Relaxed structures: F-43m GaP(111)B on F-43m GaAs(111)A

4 cells of GaP(111)B on 4 of GaAs(111)A, with [1-10] along [10-1]; the film is strained by +4.0% and +4.0% in the plane and −1.5% along its normal. The learned potential PET-MAD placed the film on the substrate, for up to three pairs of terminations. DFT then relaxed up to 6 Å on each side of the interface, with the rest of the substrate held and the rest of the film rigid, and the same atoms of each slab alone.

The interface (28 As, 60 Ga and 32 P atoms), relaxed in r2SCAN+rVV10:
120
Lattice="7.9899 0 0 3.9949 6.9194 0 0 0 60.48" pbc="T T F"
Ga 7.99 0.002 7.352
As 4 2.304 8.219
As 7.991 2.204 8.643
As 5.91 5.815 8.634
As 10.081 5.816 8.64
Ga 3.998 0.146 9.301
Ga 2.131 3.383 9.295
Ga 5.864 3.388 9.3
Ga 0.01 0 9.862
As 5.997 3.462 11.828
As 9.984 3.462 11.824
As 7.992 6.913 11.828
As 0.001 0.001 12.163
Ga 1.998 1.153 12.717
Ga 5.992 1.153 12.717
Ga 3.995 4.613 12.717
Ga 7.99 4.613 12.717
As 1.998 1.153 15.163
As 5.992 1.153 15.163
As 3.995 4.613 15.163
As 7.99 4.613 15.163
Ga 3.995 2.307 15.979
Ga 7.99 2.307 15.979
Ga 5.992 5.766 15.979
Ga 9.987 5.766 15.979
As 3.995 2.307 18.425
As 7.99 2.307 18.425
As 5.992 5.766 18.425
As 9.987 5.766 18.425
Ga 0 0 19.241
Ga 3.995 0 19.241
Ga 1.998 3.46 19.241
Ga 5.992 3.46 19.241
As 0 0 21.687
As 3.995 0 21.687
As 1.998 3.46 21.687
As 5.992 3.46 21.687
Ga 1.998 1.153 22.502
Ga 5.992 1.153 22.502
Ga 3.995 4.613 22.502
Ga 7.99 4.613 22.502
As 1.998 1.154 24.946
As 5.993 1.154 24.946
As 3.995 4.613 24.946
As 7.99 4.614 24.947
Ga 3.995 2.307 25.757
Ga 7.99 2.307 25.757
Ga 5.992 5.766 25.757
Ga 9.987 5.766 25.757
As 3.995 2.307 28.2
As 7.99 2.307 28.2
As 5.992 5.767 28.2
As 9.987 5.767 28.2
Ga 3.994 0.001 29.014
Ga 7.989 0.001 29.013
Ga 5.992 3.46 29.013
Ga 9.987 3.46 29.013
P 0.001 0.002 31.371
P 3.996 0.002 31.373
P 1.999 3.462 31.371
P 5.993 3.462 31.372
Ga 1.998 1.155 32.098
Ga 5.994 1.155 32.099
Ga 3.996 4.615 32.099
Ga 7.991 4.615 32.098
P 2.001 1.157 34.462
P 5.996 1.157 34.463
P 3.999 4.617 34.463
P 7.993 4.617 34.462
Ga 3.999 2.31 35.19
Ga 7.994 2.311 35.189
Ga 5.996 5.771 35.19
Ga 9.991 5.77 35.19
P 4.009 2.317 37.553
P 8.004 2.317 37.553
P 6.006 5.777 37.553
P 10.001 5.777 37.553
Ga 0.013 0.012 38.287
Ga 4.008 0.012 38.287
Ga 2.011 3.471 38.287
Ga 6.006 3.471 38.287
P 0.014 0.011 40.643
P 4.009 0.011 40.643
P 2.011 3.47 40.643
P 6.006 3.47 40.643
Ga 2.011 1.165 41.377
Ga 6.006 1.165 41.377
Ga 4.008 4.625 41.377
Ga 8.003 4.625 41.377
P 2.011 1.164 43.733
P 6.006 1.164 43.733
P 4.009 4.624 43.733
P 8.004 4.624 43.733
Ga 4.008 2.318 44.467
Ga 8.003 2.318 44.467
Ga 6.006 5.778 44.467
Ga 10.001 5.778 44.467
P 4.009 2.317 46.823
P 8.004 2.317 46.823
P 6.006 5.777 46.823
P 10.001 5.777 46.823
Ga 0.013 0.012 47.557
Ga 4.008 0.012 47.557
Ga 2.011 3.471 47.557
Ga 6.006 3.471 47.557
P 0.016 0.011 49.899
P 4.008 0.016 49.912
P 2.015 3.467 49.91
P 6.005 3.468 49.911
Ga 8.006 4.624 50.6
Ga 2.015 1.166 50.676
Ga 6.006 1.164 50.674
Ga 4.01 4.621 50.673
P 8.001 4.628 53.01
P 5.858 1.249 53.071
P 2.158 1.254 53.073
P 4.006 4.451 53.069
Ga 8.002 2.15 53.155
Ga 5.856 5.864 53.158
Ga 10.149 5.862 53.16

The strained slab of F-43m GaP(111)B alone (32 Ga and 32 P atoms), relaxed in r2SCAN+rVV10:
64
Lattice="7.9899 0 0 3.9949 6.9194 0 0 0 36" pbc="T T F"
Ga 7.969 2.297 6.541
P 7.985 6.918 7.451
P 7.984 0.139 7.66
P 6.107 3.388 7.659
P 9.841 3.376 7.655
Ga 3.979 4.606 8.048
Ga 2.128 1.067 8.465
Ga 5.849 1.072 8.469
Ga 7.979 4.771 8.464
P 3.984 4.606 10.553
P 1.993 1.147 10.799
P 5.98 1.147 10.804
P 7.982 4.614 10.799
Ga 3.987 2.32 11.459
Ga 7.983 2.303 11.474
Ga 5.97 5.754 11.46
Ga 9.995 5.753 11.459
P 3.989 2.303 13.829
P 7.984 2.303 13.829
P 5.987 5.763 13.829
P 9.981 5.763 13.829
Ga 5.986 3.457 14.563
Ga 9.981 3.457 14.563
Ga 7.984 6.917 14.563
Ga 11.979 6.917 14.563
P 5.987 3.456 16.919
P 9.981 3.456 16.919
P 7.984 6.916 16.919
P 11.979 6.916 16.919
Ga 1.991 1.151 17.653
Ga 5.986 1.151 17.653
Ga 3.989 4.61 17.653
Ga 7.984 4.61 17.653
P 1.992 1.15 20.009
P 5.987 1.15 20.009
P 3.989 4.609 20.009
P 7.984 4.609 20.009
Ga 3.989 2.304 20.743
Ga 7.984 2.304 20.743
Ga 5.986 5.764 20.743
Ga 9.981 5.764 20.743
P 3.989 2.303 23.099
P 7.984 2.303 23.099
P 5.987 5.763 23.099
P 9.981 5.763 23.099
Ga 5.986 3.457 23.833
Ga 9.981 3.457 23.833
Ga 7.984 6.917 23.833
Ga 11.979 6.917 23.833
P 3.989 0.002 26.188
P 1.996 3.453 26.186
P 5.985 3.454 26.188
P 11.982 6.916 26.175
Ga 5.986 1.15 26.95
Ga 3.99 4.606 26.949
Ga 7.987 4.61 26.876
Ga 1.996 1.152 26.952
P 2.138 1.239 29.349
P 5.838 1.235 29.347
P 3.987 4.437 29.346
P 7.981 4.614 29.286
Ga 7.983 2.136 29.431
Ga 10.13 5.848 29.436
Ga 5.836 5.85 29.434

The interface (28 As, 60 Ga and 32 P atoms), relaxed in r2SCAN+rVV10:
120
Lattice="7.9899 0 0 3.9949 6.9194 0 0 0 60.48" pbc="T T F"
As 4.051 2.331 6.665
As 7.944 2.33 6.667
As 5.997 5.704 6.662
Ga 5.997 3.459 7.742
Ga 0.418 0.232 7.763
Ga 3.59 0.231 7.76
Ga 2.004 2.982 7.76
As 5.994 3.458 10.195
As 9.989 3.481 10.17
As 8.008 6.909 10.173
As 11.969 6.908 10.173
Ga 1.998 1.155 10.997
Ga 5.993 1.17 10.994
Ga 4.011 4.605 10.994
Ga 7.975 4.605 10.994
As 1.998 1.153 13.451
As 5.992 1.153 13.451
As 3.995 4.613 13.451
As 7.99 4.613 13.451
Ga 3.995 2.307 14.267
Ga 7.99 2.307 14.267
Ga 5.992 5.766 14.267
Ga 9.987 5.766 14.267
As 3.995 2.307 16.713
As 7.99 2.307 16.713
As 5.992 5.766 16.713
As 9.987 5.766 16.713
Ga 0 0 17.529
Ga 3.995 0 17.529
Ga 1.998 3.46 17.529
Ga 5.992 3.46 17.529
As 0 0 19.975
As 3.995 0 19.975
As 1.998 3.46 19.975
As 5.992 3.46 19.975
Ga 1.998 1.153 20.79
Ga 5.992 1.153 20.79
Ga 3.995 4.613 20.79
Ga 7.99 4.613 20.79
As 1.998 1.153 23.237
As 5.992 1.153 23.237
As 3.995 4.613 23.237
As 7.99 4.613 23.237
Ga 7.99 2.31 24.048
Ga 5.995 5.764 24.048
Ga 9.983 5.764 24.047
Ga 3.994 2.306 24.053
As 3.994 2.308 26.502
As 7.989 2.318 26.491
As 6 5.762 26.491
As 9.976 5.762 26.491
Ga 3.993 0.004 27.325
Ga 7.988 0.001 27.258
Ga 1.998 3.459 27.325
Ga 5.989 3.46 27.326
P 3.995 0.002 29.69
As 7.99 0.003 29.686
P 5.992 3.462 29.691
P 9.987 3.463 29.69
Ga 2.036 1.179 30.439
Ga 5.953 1.177 30.44
Ga 3.994 4.571 30.439
Ga 7.989 4.615 30.43
P 2.007 1.163 32.801
P 5.988 1.162 32.802
P 3.997 4.61 32.801
P 7.992 4.618 32.794
Ga 3.998 2.312 33.537
Ga 7.992 2.311 33.524
Ga 5.995 5.772 33.524
Ga 9.99 5.771 33.524
P 4.007 2.318 35.891
P 8.002 2.318 35.891
P 6.005 5.778 35.891
P 10 5.778 35.891
Ga 0.012 0.012 36.625
Ga 4.007 0.012 36.625
Ga 2.01 3.472 36.625
Ga 6.005 3.472 36.625
P 0.012 0.011 38.981
P 4.007 0.011 38.981
P 2.01 3.471 38.981
P 6.005 3.471 38.981
Ga 2.01 1.166 39.715
Ga 6.005 1.166 39.715
Ga 4.007 4.625 39.715
Ga 8.002 4.625 39.715
P 2.01 1.165 42.071
P 6.005 1.165 42.071
P 4.007 4.624 42.071
P 8.002 4.624 42.071
Ga 4.007 2.319 42.805
Ga 8.002 2.319 42.805
Ga 6.005 5.779 42.805
Ga 10 5.779 42.805
P 4.007 2.318 45.161
P 8.002 2.318 45.161
P 6.005 5.778 45.161
P 10 5.778 45.161
Ga 0.012 0.012 45.895
Ga 4.007 0.012 45.895
Ga 2.01 3.472 45.895
Ga 6.005 3.472 45.895
P 8.003 0.072 48.245
P 6.058 3.44 48.246
P 9.948 3.44 48.247
P 4.007 0.012 48.32
Ga 4.008 4.625 48.59
Ga 2.031 1.151 49.109
Ga 5.986 1.151 49.108
Ga 8.003 4.647 49.106
P 4.002 4.627 50.813
P 2.044 1.146 51.578
P 5.967 1.145 51.576
P 7.996 4.663 51.576
Ga 7.999 2.316 51.736
Ga 4.007 2.709 52.175
Ga 5.668 5.588 52.17
Ga 10.328 5.588 52.18
P 4.01 4.627 53.851

The strained slab of F-43m GaP(111)B alone (32 Ga and 32 P atoms), relaxed in r2SCAN+rVV10:
64
Lattice="7.9899 0 0 3.9949 6.9194 0 0 0 38.4" pbc="T T F"
P 6.019 3.478 7.07
P 9.928 3.473 7.074
P 7.969 6.867 7.074
Ga 2.45 1.418 8.016
Ga 5.507 1.417 8.013
Ga 3.978 4.066 8.012
Ga 7.973 4.607 8.019
P 1.949 1.129 10.305
P 6.01 1.131 10.303
P 3.982 4.645 10.302
P 7.977 4.609 10.364
Ga 3.98 2.302 11.039
Ga 7.976 2.322 11.046
Ga 5.995 5.751 11.046
Ga 9.96 5.753 11.046
P 3.986 2.305 13.409
P 7.981 2.305 13.409
P 5.984 5.764 13.409
P 9.979 5.764 13.409
Ga 5.984 3.459 14.143
Ga 9.979 3.459 14.143
Ga 7.981 6.919 14.143
Ga 11.976 6.919 14.143
P 5.984 3.458 16.499
P 9.979 3.458 16.499
P 7.981 6.918 16.499
P 11.976 6.918 16.499
Ga 1.989 1.152 17.233
Ga 5.984 1.152 17.233
Ga 3.986 4.612 17.233
Ga 7.981 4.612 17.233
P 1.989 1.151 19.589
P 5.984 1.151 19.589
P 3.986 4.611 19.589
P 7.981 4.611 19.589
Ga 3.986 2.306 20.323
Ga 7.981 2.306 20.323
Ga 5.984 5.765 20.323
Ga 9.979 5.765 20.323
P 3.986 2.305 22.678
P 7.981 2.305 22.678
P 5.984 5.764 22.678
P 9.979 5.764 22.678
Ga 5.984 3.459 23.413
Ga 9.979 3.459 23.413
Ga 7.981 6.919 23.413
Ga 11.976 6.919 23.413
P 7.982 0.059 25.762
P 6.037 3.426 25.763
P 9.926 3.426 25.764
P 7.981 6.918 25.838
Ga 3.986 4.612 26.107
Ga 2.009 1.138 26.626
Ga 5.965 1.138 26.625
Ga 7.981 4.634 26.624
P 3.981 4.614 28.331
P 2.022 1.132 29.095
P 5.946 1.132 29.094
P 7.975 4.65 29.094
Ga 7.977 2.303 29.253
Ga 3.986 2.696 29.692
Ga 5.647 5.575 29.688
Ga 10.307 5.575 29.698
P 3.988 4.614 31.368

The interface (28 As, 60 Ga and 32 P atoms), relaxed in r2SCAN+rVV10:
120
Lattice="7.9899 0 0 3.9949 6.9194 0 0 0 60.48" pbc="T T F"
As 4.051 2.331 7.305
As 7.944 2.33 7.307
As 5.997 5.704 7.302
Ga 0.418 0.232 8.404
Ga 3.59 0.231 8.401
Ga 2.004 2.982 8.401
Ga 5.997 3.459 8.382
As 5.994 3.458 10.836
As 9.989 3.481 10.81
As 8.008 6.909 10.814
As 11.969 6.908 10.813
Ga 1.998 1.155 11.638
Ga 5.993 1.17 11.634
Ga 4.011 4.605 11.635
Ga 7.975 4.605 11.634
As 1.998 1.153 14.092
As 5.992 1.153 14.092
As 3.995 4.613 14.092
As 7.99 4.613 14.092
Ga 3.995 2.307 14.907
Ga 7.99 2.307 14.907
Ga 5.992 5.766 14.907
Ga 9.987 5.766 14.907
As 3.995 2.307 17.354
As 7.99 2.307 17.354
As 5.992 5.766 17.354
As 9.987 5.766 17.354
Ga 0 0 18.169
Ga 3.995 0 18.169
Ga 1.998 3.46 18.169
Ga 5.992 3.46 18.169
As 0 0 20.616
As 3.995 0 20.616
As 1.998 3.46 20.616
As 5.992 3.46 20.616
Ga 1.998 1.153 21.431
Ga 5.992 1.153 21.431
Ga 3.995 4.613 21.431
Ga 7.99 4.613 21.431
As 1.998 1.153 23.877
As 5.992 1.153 23.877
As 3.995 4.613 23.877
As 7.99 4.613 23.877
Ga 6.013 5.779 24.523
Ga 3.973 2.283 24.723
Ga 8.012 2.325 24.733
Ga 9.959 5.76 24.788
As 6.072 5.698 26.87
As 3.904 2.221 27.219
As 8.103 2.323 27.201
As 9.871 5.766 27.345
Ga 4.028 6.845 27.645
Ga 5.971 3.366 27.67
Ga 2.115 3.506 28.325
Ga 3.82 0.019 28.371
As 5.348 6.762 29.632
Ga 5.855 4.362 29.775
P 2.537 3.677 30.992
P 4.545 0.212 31.116
P 0.604 0.237 31.73
P 6.576 3.758 31.826
Ga 4.482 2.468 32.032
Ga 10.47 5.959 31.997
Ga 8.65 2.598 32.114
Ga 6.702 6.098 32.377
P 4.515 2.549 34.438
P 10.537 5.992 34.421
P 8.59 2.584 34.498
P 6.609 6.057 34.677
Ga 6.552 1.404 35.188
Ga 4.553 4.863 35.212
Ga 2.567 1.445 35.279
Ga 8.595 4.863 35.27
P 2.566 1.41 37.604
P 6.561 1.41 37.604
P 4.563 4.87 37.604
P 8.558 4.87 37.604
Ga 0.568 0.256 38.338
Ga 4.563 0.256 38.338
Ga 2.565 3.716 38.338
Ga 6.56 3.716 38.338
P 0.568 0.257 40.694
P 4.563 0.257 40.694
P 2.566 3.717 40.694
P 6.561 3.717 40.694
Ga 4.563 2.562 41.428
Ga 8.558 2.562 41.428
Ga 6.56 6.022 41.428
Ga 10.555 6.022 41.428
P 4.563 2.563 43.783
P 8.558 2.563 43.783
P 6.561 6.023 43.783
P 10.555 6.023 43.783
Ga 2.565 1.409 44.517
Ga 6.56 1.409 44.517
Ga 4.563 4.869 44.517
Ga 8.558 4.869 44.517
P 2.566 1.41 46.873
P 6.561 1.41 46.873
P 4.563 4.87 46.873
P 8.558 4.87 46.873
Ga 0.568 0.256 47.607
Ga 4.563 0.256 47.607
Ga 2.565 3.716 47.607
Ga 6.56 3.716 47.607
P 6.563 3.716 49.95
P 0.572 0.26 49.961
P 4.562 0.259 49.962
P 2.566 3.711 49.962
Ga 4.563 2.563 50.724
Ga 8.562 2.561 50.726
Ga 6.562 6.026 50.724
Ga 10.558 6.023 50.65
P 4.415 2.478 53.122
P 8.705 2.474 53.123
P 10.552 6.019 53.06
P 6.558 6.196 53.12
Ga 6.559 1.577 53.205
Ga 4.711 4.785 53.21
Ga 8.408 4.782 53.208
